Relaxed crystal structures

HfTi3C2S3 (R3m), relaxed in r2SCAN:
{"group": "R3m", "cell": {"a": 3.274, "c": 43.368}, "sites": [["S", "3a", 0, 0, 0], ["Ti", "3a", 0, 0, 0.3721], ["Ti", "3a", 0, 0, 0.2942], ["C", "3a", 0, 0, 0.7306], ["C", "3a", 0, 0, 0.6031], ["Hf", "3a", 0, 0, 0.0955], ["Ti", "3a", 0, 0, 0.9074], ["S", "3a", 0, 0, 0.4658], ["S", "3a", 0, 0, 0.2068]]}

CsHf8Ti16C16S12 (P-6m2), relaxed in r2SCAN:
{"group": "P-6m2", "cell": {"a": 6.475, "c": 22.383}, "sites": [["Cs", "1f", "2/3", "1/3", 0.5], ["S", "1a", 0, 0, 0], ["S", "3j", 0.5, 0.5, 0], ["Ti", "2i", "2/3", "1/3", 0.0762], ["Ti", "6n", 0.1667, 0.8333, 0.0763], ["C", "2h", "1/3", "2/3", 0.1239], ["C", "6n", 0.8333, 0.1667, 0.1239], ["Hf", "2g", 0, 0, 0.1868], ["Hf", "6n", 0.5001, 0.4999, 0.1868], ["C", "2i", "2/3", "1/3", 0.2466], ["C", "6n", 0.1667, 0.8333, 0.2465], ["Ti", "2h", "1/3", "2/3", 0.299], ["Ti", "6n", 0.8336, 0.1664, 0.2994], ["S", "2g", 0, 0, 0.3674], ["S", "6n", 0.4992, 0.5008, 0.367]]}

Hf8Ti16TlC16S12 (P-6m2), relaxed in r2SCAN:
{"group": "P-6m2", "cell": {"a": 6.476, "c": 21.472}, "sites": [["Tl", "1f", "2/3", "1/3", 0.5], ["S", "1a", 0, 0, 0], ["S", "3j", 0.5001, 0.4999, 0], ["Ti", "2i", "2/3", "1/3", 0.0794], ["Ti", "6n", 0.1666, 0.8334, 0.0794], ["C", "2h", "1/3", "2/3", 0.1289], ["C", "6n", 0.8333, 0.1667, 0.1289], ["Hf", "2g", 0, 0, 0.1945], ["Hf", "6n", 0.5001, 0.4999, 0.1944], ["C", "2i", "2/3", "1/3", 0.2569], ["C", "6n", 0.1668, 0.8332, 0.2569], ["Ti", "2h", "1/3", "2/3", 0.3113], ["Ti", "6n", 0.8336, 0.1664, 0.3119], ["S", "2g", 0, 0, 0.3828], ["S", "6n", 0.4993, 0.5007, 0.3823]]}

LiHf8Ti16C16S12 (R3m), relaxed in r2SCAN:
{"group": "R3m", "cell": {"a": 6.475, "c": 59.629}, "sites": [["Li", "3a", 0, 0, 0.4999], ["S", "3a", 0, 0, 0], ["S", "9b", 0.5, 0.5, 0], ["Ti", "3a", 0, 0, 0.6952], ["Ti", "3a", 0, 0, 0.6381], ["Ti", "9b", 0.1668, 0.8332, 0.0286], ["Ti", "9b", 0.1667, 0.8333, 0.9714], ["C", "3a", 0, 0, 0.3798], ["C", "3a", 0, 0, 0.2869], ["C", "9b", 0.8333, 0.1667, 0.0464], ["C", "9b", 0.8334, 0.1666, 0.9536], ["Hf", "3a", 0, 0, 0.07], ["Hf", "3a", 0, 0, 0.9301], ["Hf", "9b", 0.5001, 0.4999, 0.07], ["Hf", "9b", 0.5001, 0.4999, 0.93], ["C", "3a", 0, 0, 0.7592], ["C", "3a", 0, 0, 0.5742], ["C", "9b", 0.1667, 0.8333, 0.0925], ["C", "9b", 0.1668, 0.8332, 0.9075], ["Ti", "3a", 0, 0, 0.4455], ["Ti", "3a", 0, 0, 0.221], ["Ti", "9b", 0.8343, 0.1657, 0.1123], ["Ti", "9b", 0.8341, 0.1659, 0.8878], ["S", "3a", 0, 0, 0.1377], ["S", "3a", 0, 0, 0.8623], ["S", "9b", 0.5007, 0.4993, 0.1378], ["S", "9b", 0.4994, 0.5006, 0.8622]]}

Hf8Ti24CuC20S16 (P3m1), relaxed in r2SCAN:
{"group": "P3m1", "cell": {"a": 6.464, "c": 25.423}, "sites": [["Cu", "1c", "2/3", "1/3", 0.4815], ["C", "1a", 0, 0, -0.0001], ["C", "3d", 0.5, 0.5, -0.0001], ["Ti", "1c", "2/3", "1/3", 0.043], ["Ti", "3d", 0.1667, 0.8333, 0.043], ["S", "1b", "1/3", "2/3", 0.1099], ["S", "3d", 0.8333, 0.1667, 0.1099], ["Ti", "1c", "2/3", "1/3", 0.1765], ["Ti", "3d", 0.1667, 0.8333, 0.1765], ["C", "1a", 0, 0, 0.2187], ["C", "3d", 0.5001, 0.4999, 0.2187], ["Hf", "1b", "1/3", "2/3", 0.2738], ["Hf", "3d", 0.8331, 0.1669, 0.2737], ["C", "1c", "2/3", "1/3", 0.3272], ["C", "3d", 0.1665, 0.8335, 0.3269], ["Ti", "1a", 0, 0, 0.3717], ["Ti", "3d", 0.4993, 0.5007, 0.373], ["S", "1b", "1/3", "2/3", 0.4328], ["S", "3d", 0.8372, 0.1628, 0.4336], ["Ti", "1b", "1/3", "2/3", 0.9569], ["Ti", "3d", 0.8333, 0.1667, 0.9569], ["S", "1c", "2/3", "1/3", 0.8899], ["S", "3d", 0.1667, 0.8333, 0.8898], ["Ti", "1b", "1/3", "2/3", 0.8233], ["Ti", "3d", 0.8332, 0.1668, 0.8234], ["C", "1a", 0, 0, 0.7811], ["C", "3d", 0.5, 0.5, 0.7812], ["Hf", "1c", "2/3", "1/3", 0.7254], ["Hf", "3d", 0.1664, 0.8336, 0.7259], ["C", "1b", "1/3", "2/3", 0.673], ["C", "3d", 0.8332, 0.1668, 0.6731], ["Ti", "1a", 0, 0, 0.6264], ["Ti", "3d", 0.4978, 0.5022, 0.6267], ["S", "1c", "2/3", "1/3", 0.5671], ["S", "3d", 0.1669, 0.8331, 0.5669]]}

Hf8Ti20Nb4CuC20S16 (P3m1), relaxed in r2SCAN:
{"group": "P3m1", "cell": {"a": 6.491, "c": 25.461}, "sites": [["Cu", "1c", "2/3", "1/3", 0.4791], ["C", "1a", 0, 0, 0], ["C", "3d", 0.5, 0.5, 0], ["Ti", "1c", "2/3", "1/3", 0.0429], ["Ti", "3d", 0.1666, 0.8334, 0.0429], ["S", "1b", "1/3", "2/3", 0.1093], ["S", "3d", 0.8333, 0.1667, 0.1093], ["Ti", "1c", "2/3", "1/3", 0.1759], ["Ti", "3d", 0.1667, 0.8333, 0.1759], ["C", "1a", 0, 0, 0.2177], ["C", "3d", 0.5, 0.5, 0.2177], ["Hf", "1b", "1/3", "2/3", 0.2726], ["Hf", "3d", 0.8331, 0.1669, 0.2726], ["C", "1c", "2/3", "1/3", 0.3259], ["C", "3d", 0.1665, 0.8335, 0.3256], ["Ti", "1a", 0, 0, 0.3701], ["Ti", "3d", 0.4991, 0.5009, 0.3713], ["S", "1b", "1/3", "2/3", 0.431], ["S", "3d", 0.837, 0.163, 0.4318], ["Ti", "1b", "1/3", "2/3", 0.9569], ["Ti", "3d", 0.8333, 0.1667, 0.9569], ["S", "1c", "2/3", "1/3", 0.8905], ["S", "3d", 0.1667, 0.8333, 0.8905], ["Ti", "1b", "1/3", "2/3", 0.8236], ["Ti", "3d", 0.8333, 0.1667, 0.8236], ["C", "1a", 0, 0, 0.7832], ["C", "3d", 0.5001, 0.4999, 0.7832], ["Hf", "1c", "2/3", "1/3", 0.7277], ["Hf", "3d", 0.1666, 0.8334, 0.7278], ["C", "1b", "1/3", "2/3", 0.6751], ["C", "3d", 0.8334, 0.1666, 0.6749], ["Nb", "1a", 0, 0, 0.629], ["Nb", "3d", 0.4991, 0.5009, 0.629], ["S", "1c", "2/3", "1/3", 0.5647], ["S", "3d", 0.1668, 0.8332, 0.5649]]}

HfTiC2 (P4/mmm), relaxed in r2SCAN:
{"group": "P4/mmm", "cell": {"a": 3.188, "c": 4.489}, "sites": [["Hf", "1a", 0, 0, 0], ["Ti", "1d", 0.5, 0.5, 0.5], ["C", "1c", 0.5, 0.5, 0], ["C", "1b", 0, 0, 0.5]]}

Hf8Ti24CuC20S16 (R3m), relaxed in r2SCAN:
{"group": "R3m", "cell": {"a": 6.46, "c": 76.332}, "sites": [["Cu", "3a", 0, 0, 0.1605], ["C", "3a", 0, 0, 0], ["C", "9b", 0.5, 0.5, 0], ["Ti", "3a", 0, 0, 0.3477], ["Ti", "9b", 0.8333, 0.1667, 0.0144], ["S", "3a", 0, 0, 0.7033], ["S", "9b", 0.1667, 0.8333, 0.0366], ["Ti", "3a", 0, 0, 0.3922], ["Ti", "9b", 0.8335, 0.1665, 0.0588], ["C", "3a", 0, 0, 0.0729], ["C", "9b", 0.5, 0.5, 0.0729], ["Hf", "3a", 0, 0, 0.7578], ["Hf", "9b", 0.1669, 0.8331, 0.0913], ["C", "3a", 0, 0, 0.4424], ["C", "9b", 0.8336, 0.1664, 0.1089], ["Ti", "3a", 0, 0, 0.1241], ["Ti", "9b", 0.502, 0.498, 0.1242], ["S", "3a", 0, 0, 0.8109], ["S", "9b", 0.1705, 0.8295, 0.1445], ["Ti", "3a", 0, 0, 0.6523], ["Ti", "9b", 0.1667, 0.8333, 0.9856], ["S", "3a", 0, 0, 0.2967], ["S", "9b", 0.8334, 0.1666, 0.9634], ["Ti", "3a", 0, 0, 0.6078], ["Ti", "9b", 0.1668, 0.8332, 0.9412], ["C", "3a", 0, 0, 0.9271], ["C", "9b", 0.5, 0.5, 0.9271], ["Hf", "3a", 0, 0, 0.2419], ["Hf", "9b", 0.8336, 0.1664, 0.9088], ["C", "3a", 0, 0, 0.5577], ["C", "9b", 0.1668, 0.8332, 0.8911], ["Ti", "3a", 0, 0, 0.8756], ["Ti", "9b", 0.5023, 0.4977, 0.8757], ["S", "3a", 0, 0, 0.1891], ["S", "9b", 0.8331, 0.1669, 0.8558]]}

Hf8Ti24CuC20S16 (P-3m1), relaxed in r2SCAN:
{"group": "P-3m1", "cell": {"a": 6.463, "c": 25.034}, "sites": [["Cu", "1b", 0, 0, 0.5], ["C", "1a", 0, 0, 0], ["C", "3e", 0.5, 0, 0], ["Ti", "2d", "2/3", "1/3", 0.0438], ["Ti", "6i", 0.1666, 0.8334, 0.0438], ["S", "2d", "1/3", "2/3", 0.1117], ["S", "6i", 0.8333, 0.1667, 0.1117], ["Ti", "2d", "2/3", "1/3", 0.1793], ["Ti", "6i", 0.1667, 0.8333, 0.1794], ["C", "2c", 0, 0, 0.222], ["C", "6i", 0.5, 0.5, 0.2221], ["Hf", "2d", "1/3", "2/3", 0.2779], ["Hf", "6i", 0.833, 0.167, 0.2783], ["C", "2d", "2/3", "1/3", 0.3322], ["C", "6i", 0.1665, 0.8335, 0.3319], ["Ti", "2c", 0, 0, 0.3777], ["Ti", "6i", 0.4979, 0.5021, 0.3789], ["S", "2d", "1/3", "2/3", 0.4395], ["S", "6i", 0.8318, 0.1682, 0.4398]]}

Hf8Ti24CuC20S16 (R-3m), no spin, relaxed in r2SCAN:
{"group": "R-3m", "cell": {"a": 6.458, "c": 75.809}, "sites": [["Cu", "3b", 0, 0, 0.5], ["C", "3a", 0, 0, 0], ["C", "9e", 0.5, 0, 0], ["Ti", "6c", 0, 0, 0.3478], ["Ti", "18h", 0.8334, 0.1666, 0.0145], ["S", "6c", 0, 0, 0.7036], ["S", "18h", 0.1667, 0.8333, 0.0369], ["Ti", "6c", 0, 0, 0.3926], ["Ti", "18h", 0.8334, 0.1666, 0.0592], ["C", "6c", 0, 0, 0.0734], ["C", "18h", 0.5001, 0.4999, 0.0734], ["Hf", "6c", 0, 0, 0.7585], ["Hf", "18h", 0.1668, 0.8332, 0.0919], ["C", "6c", 0, 0, 0.4429], ["C", "18h", 0.834, 0.166, 0.1098], ["Ti", "6c", 0, 0, 0.1252], ["Ti", "18h", 0.5012, 0.4988, 0.125], ["S", "6c", 0, 0, 0.8118], ["S", "18h", 0.1681, 0.8319, 0.1455]]}
